Relaxed structures: Pt(111) on LaInO3(100) (orthorhombic perovskite structure)

The metal film is strained to fit the substrate, and the learned potential PET-MAD placed it. DFT then relaxed the substrate's upper half and the film's two nearest planes, with the rest of the film rigid.

The strained film alone (56 Pt atoms), relaxed in r2SCAN+rVV10:
56
Lattice="0 5.7177 0 -16.4382 0 0 0 0 30.5355" pbc="T T F"
Pt -15.001 0.884 18.15
Pt -5.727 0.54 18.223
Pt -10.382 0.736 18.192
Pt -8.056 2.075 18.228
Pt -12.698 2.246 18.188
Pt -0.837 2.366 18.185
Pt -5.724 3.401 18.223
Pt -10.38 3.599 18.197
Pt -15.003 3.742 18.152
Pt -8.051 4.934 18.218
Pt -12.707 5.108 18.184
Pt -0.838 5.231 18.177
Pt -3.413 1.894 18.302
Pt -3.411 4.753 18.3
Pt -1.714 1.226 20.434
Pt -1.717 4.083 20.435
Pt -4.144 0.256 20.521
Pt -8.832 0.622 20.48
Pt -13.482 0.912 20.462
Pt -6.494 1.889 20.488
Pt -11.158 2.203 20.472
Pt -15.797 2.466 20.465
Pt -4.144 3.115 20.523
Pt -8.829 3.479 20.48
Pt -13.479 3.766 20.463
Pt -6.494 4.75 20.489
Pt -11.16 5.063 20.472
Pt -15.796 5.324 20.458
Pt -2.542 0 22.702
Pt -7.239 0.408 22.702
Pt -11.935 0.816 22.702
Pt -0.194 1.225 22.702
Pt -4.89 1.633 22.702
Pt -9.587 2.042 22.702
Pt -14.284 2.45 22.702
Pt -2.542 2.858 22.702
Pt -7.239 3.267 22.702
Pt -11.935 3.675 22.702
Pt -0.194 4.084 22.702
Pt -4.89 4.492 22.702
Pt -9.587 4.901 22.702
Pt -14.284 5.309 22.702
Pt -5.673 0.272 24.969
Pt -10.37 0.68 24.969
Pt -15.066 1.089 24.969
Pt -3.325 1.497 24.969
Pt -8.021 1.905 24.969
Pt -12.718 2.314 24.969
Pt -0.977 2.722 24.969
Pt -5.673 3.131 24.969
Pt -10.37 3.539 24.969
Pt -15.066 3.947 24.969
Pt -3.325 4.356 24.969
Pt -8.021 4.764 24.969
Pt -12.718 5.173 24.969
Pt -0.977 5.581 24.969

The substrate's slab alone (16 In, 16 La and 48 O atoms), relaxed in r2SCAN+rVV10:
80
Lattice="0 5.7177 0 -16.4382 0 0 0 0 30.5355" pbc="T T F"
O -16.298 1.949 5.5
O -12.473 1.949 5.5
O -8.079 1.949 5.5
O -4.254 1.949 5.5
O -14.385 5.07 6.036
O -6.166 5.07 6.036
La -10.276 2.728 6.146
La -2.057 2.728 6.146
In -16.324 0.088 6.436
In -12.447 0.088 6.436
In -8.105 0.088 6.436
In -4.227 0.088 6.436
O -10.276 0.398 6.503
O -2.057 0.398 6.503
La -14.386 2.8 6.546
La -6.167 2.8 6.546
O -11.851 4.03 7.494
O -8.699 4.03 7.493
O -3.632 4.03 7.494
O -0.48 4.03 7.493
O -15.976 1.063 8.28
O -12.79 1.062 8.282
O -7.757 1.063 8.28
O -4.57 1.062 8.282
O -14.384 3.534 9.017
O -6.165 3.534 9.017
La -10.275 5.594 8.975
La -2.056 5.594 8.975
In -16.404 2.884 9.303
In -12.365 2.883 9.303
In -8.184 2.884 9.303
In -4.146 2.883 9.303
O -10.274 2.26 9.425
O -2.055 2.26 9.425
La -14.384 0.092 9.751
La -6.165 0.092 9.751
O -11.841 4.599 10.513
O -8.707 4.599 10.513
O -3.622 4.599 10.513
O -0.487 4.599 10.513
O -15.951 1.74 11.127
O -12.816 1.74 11.127
O -7.732 1.74 11.127
O -4.597 1.74 11.127
La -10.274 2.95 11.89
La -2.055 2.95 11.89
O -14.384 5.118 12.215
O -6.165 5.118 12.215
In -12.294 0.024 12.337
In -8.255 0.024 12.337
In -4.075 0.024 12.337
In -0.036 0.024 12.337
O -10.275 0.674 12.623
O -2.056 0.674 12.623
La -14.386 2.735 12.666
La -6.167 2.735 12.666
O -11.865 3.923 13.36
O -8.678 3.92 13.357
O -3.646 3.923 13.36
O -0.459 3.92 13.357
O -15.961 1.171 14.145
O -12.809 1.171 14.146
O -7.742 1.171 14.145
O -4.59 1.171 14.146
O -14.386 3.256 15.138
O -6.167 3.256 15.138
La -10.278 5.659 15.092
La -2.059 5.659 15.092
In -12.215 2.947 15.204
In -8.338 2.947 15.203
In -3.996 2.947 15.204
In -0.119 2.947 15.203
La -14.386 5.587 15.493
La -6.167 5.587 15.493
O -10.277 2.211 15.603
O -2.057 2.211 15.603
O -12.19 4.809 16.14
O -8.364 4.808 16.139
O -3.97 4.809 16.14
O -0.145 4.808 16.139

The strained film alone (56 Pt atoms), relaxed in r2SCAN+rVV10:
56
Lattice="0 5.7177 0 -16.4382 0 0 0 0 30.5355" pbc="T T F"
Pt -15.223 0.227 18.33
Pt -3.481 0.635 18.33
Pt -8.178 1.043 18.33
Pt -12.874 1.452 18.33
Pt -1.133 1.86 18.33
Pt -5.829 2.269 18.33
Pt -10.526 2.677 18.33
Pt -15.223 3.086 18.33
Pt -3.481 3.494 18.33
Pt -8.178 3.902 18.33
Pt -12.874 4.311 18.33
Pt -1.133 4.719 18.33
Pt -5.829 5.128 18.33
Pt -10.526 5.536 18.33
Pt -13.608 0.009 20.582
Pt -1.867 0.417 20.582
Pt -6.563 0.826 20.582
Pt -11.26 1.234 20.582
Pt -15.957 1.642 20.582
Pt -4.215 2.051 20.582
Pt -8.912 2.459 20.582
Pt -13.608 2.868 20.582
Pt -1.867 3.276 20.582
Pt -6.563 3.684 20.582
Pt -11.26 4.093 20.582
Pt -15.957 4.501 20.582
Pt -4.215 4.91 20.582
Pt -8.912 5.318 20.582
Pt -0.272 0.234 22.801
Pt -4.968 0.643 22.801
Pt -9.665 1.051 22.801
Pt -14.362 1.459 22.801
Pt -2.62 1.868 22.801
Pt -7.317 2.276 22.801
Pt -12.013 2.685 22.801
Pt -0.272 3.093 22.801
Pt -4.968 3.502 22.801
Pt -9.665 3.91 22.801
Pt -14.362 4.318 22.801
Pt -2.62 4.727 22.801
Pt -7.317 5.135 22.801
Pt -12.013 5.543 22.801
Pt -15.144 0.098 25.068
Pt -3.403 0.506 25.068
Pt -8.099 0.915 25.068
Pt -12.796 1.323 25.068
Pt -1.054 1.732 25.068
Pt -5.751 2.14 25.068
Pt -10.448 2.549 25.068
Pt -15.144 2.957 25.068
Pt -3.403 3.365 25.068
Pt -8.099 3.774 25.068
Pt -12.796 4.182 25.068
Pt -1.054 4.591 25.068
Pt -5.751 4.999 25.068
Pt -10.448 5.407 25.068
